Relaxed structures: BiSO3F

In BiSO3F, every Bi atom was replaced by As or Sb. Each began in the structure of BiSO3F, and the atoms and the lattice relaxed within its symmetry.

BiSO3F (P21/m), relaxed in N12 (VASP):
{"group": "P2_1/m", "cell": {"a": 4.534, "b": 7.041, "c": 6.508, "beta": 94.34}, "sites": [["Bi", "2e", 0.0574, 0.75, 0.1593], ["F", "2e", 0.4327, 0.25, 0.829], ["O", "2e", 0.0853, 0.75, 0.5126], ["O", "4f", 0.0539, 0.0864, 0.1861], ["S", "2e", 0.1421, 0.25, 0.3336]]}

BiSO3F (P21/m), relaxed in WC (Quantum ESPRESSO):
{"group": "P2_1/m", "cell": {"a": 4.552, "b": 7.112, "c": 6.523, "beta": 95.86}, "sites": [["Bi", "2e", 0.0649, 0.75, 0.1537], ["F", "2e", 0.4211, 0.25, 0.834], ["O", "2e", 0.1099, 0.75, 0.5144], ["O", "4f", 0.0489, 0.0847, 0.1842], ["S", "2e", 0.1334, 0.25, 0.3409]]}

BiSO3F (P21/m), relaxed in HSE06 (our DFT code):
{"group": "P2_1/m", "cell": {"a": 4.617, "b": 7.067, "c": 6.506, "beta": 93.32}, "sites": [["Bi", "2e", 0.0772, 0.75, 0.1596], ["F", "2e", 0.3832, 0.25, 0.8248], ["O", "2e", 0.0998, 0.75, 0.5091], ["O", "4f", 0.0486, 0.085, 0.1874], ["S", "2e", 0.1329, 0.25, 0.3355]]}

AsSO3F (P21/m), unstable to distortion according to a learned potential, relaxed in r2SCAN (VASP):
{"group": "P2_1/m", "cell": {"a": 4.537, "b": 6.522, "c": 6.532, "beta": 99.28}, "sites": [["As", "2e", 0.1028, 0.75, 0.7994], ["F", "2e", 0.2882, 0.25, 0.2297], ["O", "2e", 0.1273, 0.75, 0.526], ["O", "4f", 0.0571, 0.071, 0.7961], ["S", "2e", 0.1452, 0.25, 0.6717]]}

AsSO3F (P21/m), unstable to distortion according to a learned potential, relaxed in HSE06 (our DFT code):
{"group": "P2_1/m", "cell": {"a": 4.812, "b": 6.532, "c": 6.781, "beta": 94.31}, "sites": [["As", "2e", 0.0808, 0.75, 0.7806], ["F", "2e", 0.28, 0.25, 0.2266], ["O", "2e", 0.1162, 0.75, 0.5192], ["O", "4f", 0.0406, 0.0707, 0.7824], ["S", "2e", 0.1272, 0.25, 0.6616]]}

AsSO3F (P21/m), unstable to distortion according to a learned potential, relaxed in LDA (CP2K):
{"group": "P2_1/m", "cell": {"a": 4.304, "b": 6.494, "c": 6.299, "beta": 93.65}, "sites": [["As", "2e", 0.0943, 0.25, 0.8096], ["F", "2e", 0.3219, 0.75, 0.2155], ["O", "2e", 0.1395, 0.25, 0.5193], ["O", "4f", 0.0556, 0.5708, 0.8046], ["S", "2e", 0.1469, 0.75, 0.6625]]}

SbSO3F (P21/m), relaxed in N12 (VASP):
{"group": "P2_1/m", "cell": {"a": 4.695, "b": 6.728, "c": 6.53, "beta": 93.78}, "sites": [["F", "2e", 0.314, 0.75, 0.2046], ["O", "2e", 0.1123, 0.25, 0.5103], ["O", "4f", 0.0451, 0.5778, 0.7965], ["S", "2e", 0.126, 0.75, 0.6651], ["Sb", "2e", 0.0986, 0.25, 0.8199]]}

SbSO3F (P21/m), relaxed in WC (Quantum ESPRESSO):
{"group": "P2_1/m", "cell": {"a": 4.7, "b": 6.836, "c": 6.424, "beta": 92.9}, "sites": [["F", "2e", 0.3152, 0.75, 0.2018], ["O", "2e", 0.1281, 0.25, 0.5088], ["O", "4f", 0.045, 0.5779, 0.8073], ["S", "2e", 0.1232, 0.75, 0.6622], ["Sb", "2e", 0.1024, 0.25, 0.8347]]}

SbSO3F (P21/m), relaxed in r2SCAN (VASP):
{"group": "P2_1/m", "cell": {"a": 4.552, "b": 6.723, "c": 6.478, "beta": 101.01}, "sites": [["F", "2e", 0.3019, 0.75, 0.227], ["O", "2e", 0.1282, 0.25, 0.5204], ["O", "4f", 0.0687, 0.5757, 0.8031], ["S", "2e", 0.1433, 0.75, 0.6698], ["Sb", "2e", 0.1337, 0.25, 0.8358]]}

SbSO3F (P21/m), relaxed in HSE06 (our DFT code):
{"group": "P2_1/m", "cell": {"a": 4.842, "b": 6.757, "c": 6.629, "beta": 95.71}, "sites": [["F", "2e", 0.2943, 0.75, 0.2107], ["O", "2e", 0.1184, 0.25, 0.5134], ["O", "4f", 0.0446, 0.5764, 0.794], ["S", "2e", 0.1216, 0.75, 0.6642], ["Sb", "2e", 0.1047, 0.25, 0.8176]]}

SbSO3F (P21/m), relaxed in r2SCANh+SOC (our DFT code):
{"group": "P2_1/m", "cell": {"a": 4.667, "b": 6.717, "c": 6.511, "beta": 101.03}, "sites": [["F", "2e", 0.2921, 0.75, 0.2237], ["O", "2e", 0.1267, 0.25, 0.5216], ["O", "4f", 0.0583, 0.5757, 0.8004], ["S", "2e", 0.1339, 0.75, 0.6702], ["Sb", "2e", 0.1274, 0.25, 0.8325]]}

SbSO3F (P21/m), relaxed in LDA (CP2K):
{"group": "P2_1/m", "cell": {"a": 4.386, "b": 6.78, "c": 6.283, "beta": 97.84}, "sites": [["F", "2e", 0.3225, 0.75, 0.2299], ["O", "2e", 0.1382, 0.25, 0.5099], ["O", "4f", 0.0847, 0.5778, 0.8155], ["S", "2e", 0.1535, 0.75, 0.6657], ["Sb", "2e", 0.1375, 0.25, 0.8437]]}
